Relaxed point defects in PdZn3O4 (P42/mmc)

Each is one defect in a periodic cell, named by the atoms that it adds and removes. Nearby atoms may have rearranged, and its site needn't be the most stable one. Unless it was free, the lattice is the bulk crystal's, which may come from another functional.

One Zn vacancy (O64Pd16Zn47, charge -2), loosely relaxed in r2SCAN:
127
Lattice="6.3599 6.3599 0 -6.3599 6.3599 0 0 0 19.0117" pbc="T T T"
Pd 0.002 0.001 0.011
Pd 0.008 3.185 0.002
Pd -3.186 6.36 -0.001
Pd 0.001 6.361 0.002
Pd 3.189 6.361 -0.002
Pd 0.008 9.537 0.001
O 0.001 1.609 1.294
O -3.191 4.755 1.281
O 0 4.776 1.305
O 3.191 4.755 1.281
O 0 7.946 1.305
O -3.19 7.967 1.281
O 3.19 7.967 1.281
O 0.001 11.113 1.294
Zn -1.612 4.789 2.435
Zn 1.613 4.791 2.435
Zn -1.611 7.933 2.435
Zn 1.612 7.932 2.435
Zn -1.57 1.57 2.474
Zn 1.571 1.57 2.475
Zn -4.789 4.792 2.475
Zn 4.791 4.792 2.475
O -4.632 6.361 3.495
O 4.627 6.361 3.493
O -1.596 3.204 3.576
O 1.596 3.205 3.575
O -1.581 6.361 3.594
O 1.578 6.361 3.595
O -1.596 9.518 3.576
O 1.596 9.517 3.576
Zn 0 3.13 4.74
Zn -3.18 3.181 4.749
Zn 3.18 3.181 4.748
Zn -0.001 6.361 4.749
Zn 0 9.594 4.741
Zn -3.234 6.361 4.757
Zn 3.231 6.36 4.759
O -3.159 4.764 5.924
O 0 4.783 5.906
O 3.158 4.764 5.925
O 0 7.94 5.906
O -3.158 7.957 5.924
O 3.158 7.958 5.924
O 0 1.736 6.008
O -0.001 10.989 6.008
Zn -1.569 1.574 7.025
Zn 1.569 1.573 7.025
Zn 4.79 4.789 7.026
Zn 1.569 11.149 7.026
Zn -1.573 4.749 7.062
Zn 1.571 4.748 7.063
Zn -1.572 7.973 7.062
Zn 1.572 7.973 7.062
O -1.607 3.173 8.222
O 1.607 3.172 8.222
O -4.752 6.361 8.205
O -1.585 6.361 8.194
O 1.585 6.361 8.194
O 4.752 6.361 8.205
O -1.606 9.549 8.222
O 1.607 9.55 8.222
Pd -3.18 3.18 9.518
Pd 0 3.171 9.505
Pd 3.18 3.18 9.518
Pd -3.176 6.36 9.498
Pd 0 6.357 9.497
Pd 3.176 6.359 9.498
Pd 0 9.542 9.505
Pd 0 12.716 9.488
O -1.581 3.182 10.834
O 1.581 3.181 10.834
O -4.772 6.36 10.819
O -1.584 6.36 10.823
O 1.584 6.361 10.823
O 4.772 6.36 10.818
O -1.581 9.54 10.835
O 1.581 9.539 10.834
Zn -4.771 4.773 11.927
Zn -1.589 4.773 11.931
Zn 1.589 4.773 11.93
Zn 4.77 4.773 11.927
Zn -4.77 7.948 11.927
Zn -1.589 7.948 11.931
Zn 1.589 7.948 11.931
Zn 4.77 7.948 11.927
O 0 1.588 13.101
O -3.181 4.772 13.101
O 0 4.772 13.104
O 3.181 4.772 13.101
O -3.181 7.949 13.101
O 0 7.949 13.104
O 3.181 7.949 13.101
O 0 11.132 13.101
Zn -0.001 0 14.258
Zn -3.18 3.18 14.257
Zn 0 3.179 14.255
Zn 3.18 3.18 14.257
Zn -3.182 6.36 14.261
Zn -0.001 6.36 14.258
Zn 3.18 6.36 14.261
Zn -0.001 9.541 14.255
O -1.589 3.18 15.412
O 1.589 3.179 15.412
O -4.773 6.36 15.412
O -1.59 6.36 15.41
O 1.589 6.36 15.41
O 4.771 6.36 15.412
O -1.589 9.541 15.412
O 1.588 9.541 15.412
Zn -1.588 1.59 16.588
Zn 1.587 1.59 16.588
Zn -1.589 4.771 16.585
Zn 1.588 4.771 16.585
Zn 4.772 4.771 16.588
Zn -1.589 7.95 16.585
Zn 1.588 7.95 16.585
Zn 1.587 11.13 16.588
O -0.001 1.589 17.694
O -3.18 4.78 17.681
O -0.001 4.777 17.69
O 3.179 4.78 17.68
O -3.18 7.942 17.681
O -0.001 7.945 17.69
O 3.179 7.942 17.681
O -0.001 11.133 17.694
Pd -3.171 3.181 18.998
Pd -3.172 9.541 18.997

One Pd vacancy (O64Pd15Zn48, charge -2), loosely relaxed in r2SCAN:
127
Lattice="6.3599 6.3599 0 -6.3599 6.3599 0 0 0 19.0117" pbc="T T T"
Pd -3.163 6.363 0
Pd 0 6.364 0.003
Pd 3.181 6.361 0
O -3.165 4.773 1.311
O -0.001 4.823 1.346
O 3.162 4.773 1.312
O -3.165 7.946 1.315
O 3.163 7.946 1.315
O 0 1.811 1.372
O -0.001 7.893 1.352
O 0.001 10.905 1.368
Zn -1.561 1.59 2.369
Zn 1.561 1.591 2.369
Zn -1.586 4.758 2.436
Zn 1.585 4.757 2.437
Zn -1.587 7.962 2.439
Zn 1.586 7.961 2.44
Zn -1.561 11.128 2.366
Zn 1.561 11.128 2.366
O -1.612 3.184 3.627
O 1.611 3.184 3.628
O -4.765 6.358 3.576
O -1.597 6.359 3.617
O 1.595 6.358 3.618
O 4.764 6.359 3.576
O -1.613 9.536 3.628
O 1.611 9.536 3.628
Zn -0.001 0 4.705
Zn -0.001 3.176 4.717
Zn -3.194 6.36 4.729
Zn -0.001 6.36 4.737
Zn 3.193 6.359 4.729
Zn -0.001 9.544 4.717
Zn -3.181 3.18 4.764
Zn 3.179 3.18 4.765
O 0 1.582 5.909
O -3.184 4.781 5.931
O 0 4.766 5.92
O 3.184 4.781 5.931
O -3.184 7.938 5.931
O 3.184 7.939 5.93
O 0 7.953 5.92
O 0 11.137 5.909
Zn -1.583 1.589 7.061
Zn 1.584 1.589 7.061
Zn -1.589 4.772 7.06
Zn 1.589 4.771 7.06
Zn -1.589 7.949 7.06
Zn 1.589 7.948 7.06
Zn -1.583 11.131 7.061
Zn 1.584 11.131 7.061
O -1.589 3.18 8.195
O 1.59 3.18 8.195
O -4.771 6.36 8.196
O -1.588 6.36 8.197
O 1.59 6.36 8.197
O 4.773 6.36 8.196
O -1.588 9.54 8.195
O 1.591 9.54 8.195
Pd -3.179 3.18 9.504
Pd 0.001 3.182 9.504
Pd 3.181 3.18 9.504
Pd -6.359 6.359 9.504
Pd -3.18 6.36 9.504
Pd 0.001 6.359 9.504
Pd 3.182 6.359 9.504
Pd 0.002 9.537 9.504
O -1.589 3.18 10.813
O 1.59 3.18 10.813
O -4.771 6.359 10.812
O -1.588 6.359 10.811
O 1.59 6.36 10.811
O 4.773 6.36 10.812
O -1.588 9.539 10.812
O 1.591 9.539 10.813
Zn -1.583 1.589 11.948
Zn 1.583 1.589 11.947
Zn -1.589 4.771 11.949
Zn 1.589 4.771 11.948
Zn -1.589 7.948 11.948
Zn 1.589 7.948 11.949
Zn -1.583 11.131 11.947
Zn 1.583 11.13 11.947
O 0 1.583 13.1
O -3.184 4.781 13.078
O 0 4.765 13.09
O 3.184 4.781 13.077
O -3.184 7.938 13.077
O 3.184 7.939 13.078
O 0 7.954 13.089
O 0 11.137 13.1
Zn -3.18 3.18 14.245
Zn 3.179 3.18 14.243
Zn -0.001 0 14.304
Zn -0.001 3.176 14.294
Zn -3.194 6.36 14.279
Zn -0.001 6.36 14.271
Zn 3.193 6.36 14.279
Zn -0.001 9.544 14.293
O -1.613 3.183 15.383
O 1.612 3.186 15.382
O -4.765 6.36 15.433
O -1.597 6.358 15.391
O 1.595 6.36 15.39
O 4.764 6.358 15.432
O -1.613 9.534 15.381
O 1.611 9.538 15.382
Zn -1.561 1.588 16.642
Zn 1.56 1.593 16.64
Zn -1.586 4.757 16.573
Zn 1.586 4.76 16.572
Zn -1.587 7.959 16.57
Zn 1.586 7.963 16.57
Zn -1.562 11.126 16.64
Zn 1.56 11.132 16.643
O -0.001 1.808 17.64
O -0.001 10.908 17.64
O -3.164 4.775 17.698
O 0 4.83 17.663
O 3.163 4.774 17.697
O -3.165 7.944 17.694
O -0.001 7.887 17.657
O 3.163 7.945 17.694
Pd -3.168 3.177 19.009
Pd 0.013 3.244 19.005
Pd -3.172 9.537 19.009
Pd 0.021 9.465 19.003

One interstitial O atom (O65Pd16Zn48, charge -2), loosely relaxed in r2SCAN:
129
Lattice="6.3599 6.3599 0 -6.3599 6.3599 0 0 0 19.0117" pbc="T T T"
O 0.012 1.589 1.1
O -3.169 4.77 1.251
O 0.011 4.775 1.268
O 3.192 4.771 1.251
O -3.234 7.949 1.31
O 0.013 7.949 1.293
O 3.255 7.949 1.313
O 0.011 11.125 1.269
Zn -1.586 4.839 2.405
Zn 1.611 4.837 2.405
Zn 1.63 7.949 2.403
Zn -1.608 7.95 2.398
Zn -1.587 11.061 2.406
Zn 1.611 11.062 2.406
Zn -1.544 1.59 2.524
Zn 1.564 1.59 2.526
O 0.008 1.591 3.593
O -1.783 3.388 3.607
O 1.8 3.38 3.603
O -4.563 6.157 3.606
O 4.577 6.153 3.607
O -1.535 6.414 3.593
O 1.551 6.41 3.595
O -1.534 9.486 3.593
O 1.551 9.488 3.595
Zn 0.008 0.041 4.683
Zn 0.007 3.138 4.684
Zn -3.098 6.332 4.787
Zn 3.114 6.331 4.789
Zn 0.006 6.359 4.769
Zn 0.007 9.54 4.77
Zn -3.098 9.567 4.787
Zn 3.114 9.57 4.789
O 0.009 4.738 5.905
O 0.008 11.159 5.906
O -3.172 4.772 6.013
O 3.187 4.768 6.013
O -3.138 7.95 5.951
O 0.007 7.949 5.963
O 3.155 7.95 5.951
O 0.011 1.587 6.143
Zn -1.553 4.739 7.075
Zn 1.57 4.741 7.078
Zn -4.791 4.798 7.077
Zn -4.726 7.949 7.101
Zn -1.577 7.949 7.108
Zn 1.59 7.95 7.108
Zn 4.747 7.949 7.1
Zn -1.554 11.16 7.076
O -1.572 6.341 8.222
O 1.59 6.342 8.224
O -1.572 9.558 8.222
O 1.591 9.557 8.224
O -1.594 3.183 8.253
O 1.613 3.185 8.255
O -4.747 6.354 8.255
O 4.765 6.355 8.254
Pd 0.008 0.009 9.535
Pd -3.177 3.186 9.533
Pd 0.008 3.181 9.535
Pd -3.163 6.345 9.533
Pd 3.182 6.346 9.534
Pd 0.008 6.358 9.525
Pd -3.163 9.548 9.532
Pd 0.008 9.551 9.525
O -1.585 3.178 10.848
O 1.602 3.179 10.847
O -4.758 6.359 10.847
O -1.573 6.359 10.844
O 1.589 6.359 10.843
O 4.775 6.359 10.848
O -1.573 9.538 10.844
O 1.589 9.538 10.843
Zn -1.584 7.948 11.95
Zn 1.588 7.949 11.95
Zn 1.59 11.128 11.95
Zn -1.586 1.589 11.952
Zn -1.584 4.77 11.951
Zn 1.589 4.77 11.95
Zn -4.769 7.949 11.951
Zn -1.584 11.127 11.951
O 0.003 1.589 13.11
O -3.177 4.769 13.1
O 0.004 4.773 13.111
O 3.183 4.769 13.1
O -3.175 7.949 13.101
O 0.003 7.949 13.11
O 3.181 7.949 13.101
O 0.004 11.126 13.11
Zn -3.181 3.18 14.255
Zn 0.003 3.181 14.266
Zn -6.357 6.357 14.266
Zn -3.173 6.359 14.255
Zn 0.002 6.362 14.272
Zn 3.179 6.359 14.255
Zn -3.173 9.54 14.255
Zn 0.002 9.537 14.272
O -1.592 3.19 15.394
O 1.6 3.19 15.394
O -4.76 6.349 15.394
O 4.767 6.35 15.394
O -1.592 6.369 15.403
O 1.599 6.369 15.402
O -1.592 9.53 15.403
O 1.599 9.53 15.402
Zn -4.758 4.765 16.575
Zn -1.587 4.773 16.576
Zn 1.601 4.774 16.576
Zn -4.745 7.949 16.554
Zn -1.589 7.95 16.591
Zn 1.598 7.95 16.589
Zn 4.756 7.949 16.554
Zn -1.588 11.125 16.576
O 0.005 1.59 17.59
O 0.007 4.829 17.646
O 0.007 11.069 17.645
O -3.173 4.769 17.672
O 3.187 4.77 17.672
O 0.006 7.95 17.677
O -3.181 7.95 17.68
O 3.191 7.95 17.678
Pd 0.011 3.177 18.92
Pd -6.349 6.361 18.919
Pd -3.142 3.177 19
Pd 3.165 3.178 18.999
Pd -3.194 6.361 18.998
Pd 0.007 6.367 18.995
Pd 3.214 6.364 18.998
Pd 0.011 9.533 18.996

One interstitial Zn atom (O64Pd16Zn49, charge +2), loosely relaxed in r2SCAN:
129
Lattice="6.3599 6.3599 0 -6.3599 6.3599 0 0 0 19.0117" pbc="T T T"
Pd -0.163 3.27 0
Pd -3.005 6.251 -0.001
Pd 6.195 6.253 -0.001
Pd -0.007 6.383 0
Pd 3.186 6.384 0
Zn -4.763 7.914 0.002
Pd -0.006 9.503 -0.001
Pd 3.186 9.5 -0.001
Pd -3.031 9.634 -0.001
O 0 1.592 1.331
O -3.151 4.713 1.321
O -0.024 4.806 1.32
O 3.205 4.811 1.321
O -0.008 7.943 1.32
O 3.191 7.942 1.322
O -3.179 7.953 1.333
O -0.029 11.078 1.321
Zn 1.591 4.788 2.428
Zn 1.591 7.949 2.449
Zn 1.591 11.108 2.421
Zn -1.589 4.765 2.497
Zn -1.567 7.945 2.49
Zn 4.749 7.945 2.492
Zn -1.591 11.125 2.499
Zn 1.592 1.592 2.66
O -1.582 3.173 3.623
O 1.591 3.233 3.628
O -4.769 6.306 3.621
O -1.595 6.357 3.619
O 1.59 6.359 3.597
O 4.778 6.358 3.622
O -1.595 9.532 3.622
O 1.591 9.54 3.595
Zn -0.007 3.194 4.805
Zn 3.19 3.195 4.804
Zn -3.171 6.342 4.802
Zn 0.008 6.359 4.78
Zn 3.172 6.359 4.78
Zn 0.01 9.539 4.779
Zn 3.172 9.54 4.779
Zn -0.006 12.702 4.802
O 0.008 1.587 5.922
O -3.179 4.758 5.939
O -0.001 4.78 5.939
O 3.181 4.78 5.94
O -3.186 7.948 5.922
O 0.001 7.949 5.922
O 3.179 7.949 5.922
O 0 11.117 5.938
Zn -1.589 4.769 7.1
Zn 1.59 4.772 7.098
Zn -4.77 7.948 7.092
Zn -1.588 7.949 7.079
Zn 1.59 7.949 7.082
Zn 4.769 7.949 7.078
Zn -1.589 11.129 7.1
Zn 1.59 11.125 7.098
O -1.587 3.172 8.205
O 1.59 3.178 8.206
O -4.769 6.359 8.206
O -1.591 6.365 8.205
O 1.59 6.364 8.207
O 4.773 6.365 8.205
O -1.591 9.532 8.205
O 1.59 9.532 8.206
Pd 0.001 0.003 9.505
Pd 0.001 3.174 9.505
Pd -3.179 6.363 9.505
Pd 0.001 6.366 9.505
Pd 3.181 6.365 9.505
Pd -3.179 9.534 9.505
Pd 0 9.532 9.505
Pd 3.181 9.532 9.505
O -1.587 3.172 10.806
O 1.59 3.178 10.804
O -4.769 6.359 10.804
O -1.591 6.365 10.805
O 1.59 6.364 10.804
O 4.772 6.365 10.805
O -1.591 9.533 10.805
O 1.59 9.533 10.804
Zn 1.59 1.589 11.918
Zn -1.59 4.769 11.911
Zn 1.59 4.772 11.913
Zn -1.588 7.949 11.931
Zn 1.59 7.949 11.928
Zn 4.769 7.948 11.932
Zn -1.589 11.129 11.911
Zn 1.59 11.125 11.913
O 0.007 1.587 13.089
O -3.179 4.758 13.072
O 0 4.78 13.071
O 3.181 4.78 13.071
O -3.186 7.948 13.088
O 0.001 7.949 13.089
O 3.179 7.949 13.089
O 0 11.118 13.072
Zn -0.008 3.194 14.206
Zn 3.188 3.194 14.207
Zn -3.173 6.343 14.209
Zn 0.007 6.359 14.231
Zn 3.172 6.359 14.231
Zn 0.009 9.539 14.231
Zn 3.171 9.539 14.232
Zn -0.007 12.702 14.209
O -1.583 3.173 15.388
O 1.589 3.232 15.383
O -4.77 6.307 15.39
O -1.597 6.357 15.391
O 1.589 6.359 15.413
O 4.777 6.358 15.389
O -1.596 9.532 15.389
O 1.589 9.54 15.415
Zn 1.59 1.593 16.354
Zn -1.589 4.765 16.513
Zn -1.569 7.945 16.521
Zn 4.748 7.945 16.519
Zn -1.593 11.125 16.511
Zn 1.59 4.788 16.582
Zn 1.59 7.949 16.561
Zn 1.59 11.109 16.589
O -0.002 1.592 17.681
O -3.151 4.713 17.689
O -0.024 4.806 17.691
O 3.204 4.811 17.69
O -0.009 7.943 17.69
O 3.19 7.942 17.688
O -3.18 7.954 17.678
O -0.03 11.078 17.69

One interstitial Zn atom (O64Pd16Zn49, charge +1, atomic moments summing to 0.9 μB), loosely relaxed in r2SCAN:
129
Lattice="6.3599 6.3599 0 -6.3599 6.3599 0 0 0 19.0117" pbc="T T T"
Pd -0.134 3.292 -0.001
Pd -3.002 6.239 -0.001
Pd 6.18 6.237 -0.001
Pd 0.004 6.396 0
Pd 3.179 6.396 0
Zn -4.772 7.902 0
Pd -0.008 9.484 -0.001
Pd 3.184 9.483 -0.001
Pd -3.035 9.652 0
O 0.014 1.61 1.34
O -3.153 4.674 1.336
O -0.019 4.84 1.336
O 3.201 4.838 1.335
O -0.01 7.939 1.337
O 3.191 7.939 1.337
O -3.193 7.971 1.338
O -0.025 11.031 1.338
Zn 1.591 4.793 2.435
Zn 1.591 11.101 2.424
Zn -1.589 4.764 2.494
Zn -1.585 7.948 2.48
Zn 1.59 7.949 2.457
Zn 4.767 7.948 2.48
Zn -1.59 11.124 2.494
Zn 1.591 1.597 2.654
O -1.579 3.172 3.63
O 1.591 3.237 3.64
O -4.769 6.305 3.625
O -1.6 6.36 3.624
O 1.59 6.363 3.615
O 4.78 6.36 3.624
O -1.6 9.532 3.63
O 1.591 9.533 3.615
Zn -0.007 3.193 4.807
Zn 3.188 3.194 4.807
Zn -3.174 6.344 4.801
Zn 0.003 6.36 4.78
Zn 3.178 6.36 4.78
Zn 0.005 9.538 4.78
Zn 3.176 9.538 4.78
Zn -0.005 12.703 4.8
O 0.008 1.586 5.927
O -3.178 4.759 5.941
O -0.002 4.781 5.943
O 3.182 4.781 5.943
O -3.188 7.946 5.927
O -0.001 7.949 5.928
O 3.182 7.949 5.928
O -0.001 11.118 5.941
Zn -1.589 1.588 7.084
Zn -1.59 4.769 7.104
Zn 1.59 4.773 7.1
Zn -4.77 7.948 7.098
Zn -1.59 7.948 7.084
Zn 1.59 7.949 7.085
Zn -1.589 11.129 7.104
Zn 1.59 11.125 7.099
O -1.588 3.173 8.204
O 1.59 3.179 8.205
O -4.769 6.357 8.205
O -1.591 6.364 8.205
O 1.59 6.364 8.206
O 4.773 6.364 8.205
O -1.591 9.533 8.204
O 1.59 9.533 8.205
Pd 0.001 0 9.505
Pd 0 3.175 9.505
Pd -3.18 6.36 9.505
Pd 0 6.364 9.505
Pd 3.181 6.365 9.505
Pd -3.18 9.535 9.505
Pd 0 9.53 9.505
Pd 3.18 9.529 9.505
O -1.588 3.173 10.806
O 1.59 3.179 10.805
O -4.769 6.357 10.806
O -1.592 6.364 10.806
O 1.59 6.364 10.805
O 4.773 6.364 10.806
O -1.591 9.533 10.806
O 1.59 9.533 10.806
Zn -1.589 1.588 11.926
Zn -1.59 4.769 11.907
Zn 1.59 4.773 11.91
Zn -4.77 7.948 11.912
Zn -1.59 7.948 11.926
Zn 1.59 7.948 11.925
Zn -1.589 11.129 11.907
Zn 1.59 11.125 11.911
O 0.008 1.586 13.083
O -3.178 4.759 13.069
O -0.002 4.781 13.068
O 3.182 4.781 13.067
O -3.188 7.946 13.083
O -0.001 7.948 13.082
O 3.181 7.948 13.082
O -0.001 11.118 13.069
Zn -0.007 3.194 14.203
Zn 3.187 3.194 14.203
Zn -3.175 6.344 14.21
Zn 0.003 6.36 14.231
Zn 3.177 6.36 14.231
Zn 0.004 9.538 14.23
Zn 3.176 9.538 14.23
Zn -0.005 12.703 14.21
O -1.579 3.172 15.38
O 1.59 3.237 15.371
O -4.77 6.306 15.385
O -1.6 6.36 15.386
O 1.59 6.363 15.396
O 4.78 6.36 15.386
O -1.601 9.532 15.38
O 1.59 9.533 15.396
Zn 1.59 1.597 16.357
Zn -1.589 4.764 16.517
Zn -1.586 7.948 16.53
Zn 4.766 7.948 16.53
Zn -1.59 11.124 16.517
Zn 1.59 4.793 16.576
Zn 1.59 7.949 16.554
Zn 1.59 11.101 16.586
O 0.013 1.61 17.671
O -3.154 4.673 17.674
O -0.02 4.841 17.675
O 3.201 4.838 17.677
O -0.01 7.939 17.674
O 3.191 7.938 17.674
O -3.194 7.971 17.673
O -0.025 11.031 17.672

O in place of one Zn atom (O65Pd16Zn47, charge -2), loosely relaxed in r2SCAN:
128
Lattice="6.3599 6.3599 0 -6.3599 6.3599 0 0 0 19.0117" pbc="T T T"
Pd -3.142 3.179 0.034
Pd 0.018 6.373 0
Pd 3.226 6.357 0.033
Pd 0.018 9.526 0.003
O -0.292 1.589 0.984
O -3.227 7.948 1.222
O -3.171 4.78 1.306
O -0.001 4.761 1.271
O 3.186 4.756 1.306
O -0.05 7.948 1.32
O -0.002 11.137 1.274
O 3.22 7.948 1.358
O 0.329 1.611 2.282
Zn 1.581 4.657 2.425
Zn -1.575 4.784 2.43
Zn -4.778 4.866 2.421
Zn 1.565 7.94 2.404
Zn -1.731 7.953 2.399
Zn -1.579 11.121 2.43
Zn 4.701 7.957 2.674
O -1.577 6.379 3.59
O 1.567 6.364 3.557
O -1.575 9.526 3.59
O 1.567 9.517 3.554
O -1.669 3.271 3.682
O 4.694 6.279 3.676
O 1.631 3.42 3.829
O -4.732 6.09 3.835
Zn 0.002 0.004 4.715
Zn 0.003 3.178 4.715
Zn 0.009 6.349 4.729
Zn 0.011 9.555 4.728
Zn 3.084 6.298 4.775
Zn -3.145 6.369 4.769
Zn -3.143 9.53 4.771
Zn 3.078 9.607 4.775
O -0.021 1.589 5.921
O 3.155 7.95 5.903
O 0.014 7.95 5.916
O -3.163 4.766 6.007
O -0.024 4.799 5.959
O 3.197 4.773 6.005
O -3.142 7.948 5.963
O -0.026 11.099 5.961
Zn 1.587 1.589 7.029
Zn 4.747 7.949 7.03
Zn -1.581 4.765 7.106
Zn 1.574 4.757 7.063
Zn -1.556 7.95 7.072
Zn 1.589 7.95 7.068
Zn -1.582 11.134 7.107
Zn 1.572 11.143 7.062
O -1.578 3.154 8.217
O 1.598 3.162 8.208
O -4.762 6.376 8.209
O -1.573 6.37 8.228
O 1.599 6.359 8.213
O 4.78 6.385 8.218
O -1.573 9.528 8.229
O 1.599 9.54 8.213
Pd 0.013 0.023 9.509
Pd -3.168 3.172 9.511
Pd 0.013 3.173 9.509
Pd -3.169 6.367 9.512
Pd 0.015 6.371 9.518
Pd 3.192 6.365 9.512
Pd -3.169 9.529 9.512
Pd 0.015 9.545 9.518
O -1.574 3.181 10.823
O 1.601 3.18 10.824
O -4.758 6.367 10.824
O -1.578 6.365 10.829
O 1.606 6.361 10.828
O 4.786 6.368 10.824
O -1.578 9.543 10.829
O 1.607 9.545 10.828
Zn -1.563 1.595 11.939
Zn -4.754 4.777 11.934
Zn -1.566 4.771 11.932
Zn 1.604 4.769 11.934
Zn -4.755 7.953 11.943
Zn -1.569 7.954 11.94
Zn 1.607 7.953 11.937
Zn -1.565 11.138 11.932
O 0.02 1.593 13.108
O -3.159 4.77 13.081
O 0.019 4.777 13.096
O 3.201 4.775 13.08
O -3.16 7.953 13.093
O 0.02 7.953 13.095
O 3.203 7.952 13.085
O 0.02 11.129 13.095
Zn -3.156 3.183 14.244
Zn -3.139 6.357 14.245
Zn 3.203 6.361 14.244
Zn -3.137 9.55 14.246
Zn 0.024 3.189 14.268
Zn -6.337 6.356 14.267
Zn 0.03 6.365 14.267
Zn 0.031 9.541 14.267
O -1.573 3.197 15.395
O 1.633 3.206 15.382
O -4.729 6.337 15.382
O 4.786 6.346 15.394
O -1.562 6.362 15.401
O 1.627 6.384 15.396
O -1.561 9.543 15.401
O 1.628 9.52 15.395
Zn -4.698 7.953 16.529
Zn -4.695 4.758 16.571
Zn -1.551 4.777 16.599
Zn 1.664 4.787 16.571
Zn -1.54 7.953 16.583
Zn 1.639 7.953 16.606
Zn 4.763 7.952 16.554
Zn -1.55 11.128 16.6
O 0.04 1.588 17.545
O 0.069 4.846 17.644
O -3.14 7.948 17.648
O 0.07 11.052 17.644
O -3.133 4.733 17.694
O 3.227 4.803 17.693
O 3.223 7.948 17.72
O 0.042 7.951 17.689
Pd 0.025 3.191 18.89
Pd -6.333 6.344 18.891
Pd -3.176 6.378 18.998
Pd -3.184 9.517 18.998

O in place of one Pd atom (O65Pd15Zn48, charge -2), loosely relaxed in r2SCAN:
128
Lattice="6.3599 6.3599 0 -6.3599 6.3599 0 0 0 19.0117" pbc="T T T"
Pd -0.003 3.196 0.005
Pd -3.188 6.364 0.016
Pd 3.184 6.365 0.011
Pd -3.176 9.539 0.009
Pd 3.169 9.539 0.009
Pd -0.003 6.247 0.057
Pd -0.003 9.262 0.115
O 0 1.727 1.346
O -3.172 4.769 1.326
O 3.173 4.771 1.326
O -3.163 7.947 1.329
O 3.163 7.946 1.328
O 0.001 4.73 1.398
O 0.001 10.744 1.43
O -0.001 7.732 1.464
Zn -1.551 1.559 2.369
Zn 1.551 1.562 2.371
Zn -1.559 11.096 2.388
Zn 1.56 11.097 2.388
Zn -1.602 4.724 2.461
Zn 1.602 4.727 2.461
Zn -1.615 7.928 2.491
Zn 1.614 7.93 2.489
O -1.612 3.14 3.639
O 1.611 3.142 3.639
O -4.77 6.331 3.582
O 4.769 6.33 3.582
O -1.614 6.313 3.654
O 1.613 6.315 3.654
O -1.624 9.508 3.659
O 1.623 9.509 3.659
Zn -0.001 3.152 4.726
Zn -0.001 6.337 4.748
Zn 0 9.535 4.725
Zn -0.001 12.708 4.715
Zn -3.215 6.33 4.756
Zn 3.214 6.331 4.756
Zn -3.192 9.514 4.79
Zn 3.191 9.514 4.789
O -0.002 1.562 5.923
O -0.001 4.741 5.929
O -0.002 7.937 5.922
O -0.002 11.126 5.918
O -3.189 4.754 5.953
O 3.186 4.754 5.953
O -3.194 7.91 5.95
O 3.191 7.91 5.951
Zn -1.588 4.761 7.072
Zn 1.586 4.76 7.073
Zn -4.785 7.931 7.081
Zn -1.589 7.934 7.064
Zn 1.587 7.934 7.064
Zn 4.782 7.932 7.082
Zn -1.579 11.12 7.077
Zn 1.576 11.119 7.077
O -1.593 3.167 8.203
O 1.586 3.167 8.203
O -4.778 6.343 8.216
O -1.593 6.348 8.207
O 1.587 6.348 8.206
O 4.771 6.344 8.216
O -1.593 9.523 8.199
O 1.586 9.523 8.199
Pd -0.003 0.014 9.524
Pd -3.185 3.195 9.508
Pd -0.004 3.194 9.509
Pd 3.177 3.196 9.508
Pd -3.183 6.374 9.517
Pd -0.003 6.372 9.51
Pd 3.175 6.373 9.517
Pd -0.004 9.556 9.503
O -1.595 3.215 10.813
O 1.586 3.216 10.813
O -4.772 6.401 10.826
O -1.588 6.393 10.819
O 1.581 6.395 10.82
O 4.764 6.399 10.826
O -1.589 9.583 10.812
O 1.58 9.587 10.812
Zn -1.573 7.99 11.939
Zn 1.562 7.993 11.938
Zn -1.597 1.631 11.957
Zn 1.587 1.632 11.958
Zn -4.784 4.809 11.956
Zn -1.586 4.799 11.951
Zn 1.574 4.8 11.95
Zn 4.772 4.806 11.956
O -0.005 1.643 13.089
O -3.183 4.817 13.074
O -0.005 4.806 13.101
O 3.172 4.814 13.073
O -3.165 8.001 13.067
O -0.005 7.993 13.111
O 3.155 8.002 13.064
O -0.006 11.173 13.108
Zn -3.149 6.412 14.244
Zn 3.138 6.411 14.24
Zn -0.006 0.058 14.286
Zn -3.203 3.224 14.255
Zn -0.005 3.212 14.308
Zn 3.194 3.224 14.257
Zn -0.005 6.392 14.29
Zn -0.006 9.589 14.304
O 4.725 6.444 15.347
O -1.629 3.233 15.378
O 1.619 3.224 15.38
O -4.737 6.436 15.351
O -1.596 6.406 15.418
O 1.586 6.396 15.417
O -1.607 9.602 15.415
O 1.598 9.592 15.411
Zn -1.577 1.623 16.618
Zn 1.568 1.612 16.624
Zn -1.597 4.792 16.588
Zn 1.587 4.78 16.589
Zn -4.772 4.897 16.601
Zn 4.764 4.909 16.602
Zn -1.572 8.021 16.603
Zn 1.562 8.01 16.6
O -0.005 1.848 17.59
O 0.004 10.403 17.581
O -3.188 4.783 17.709
O -0.005 4.778 17.676
O 3.179 4.781 17.708
O -0.005 7.762 17.711
O -3.169 7.951 17.704
O 3.16 7.952 17.701
O -0.011 11.979 17.688
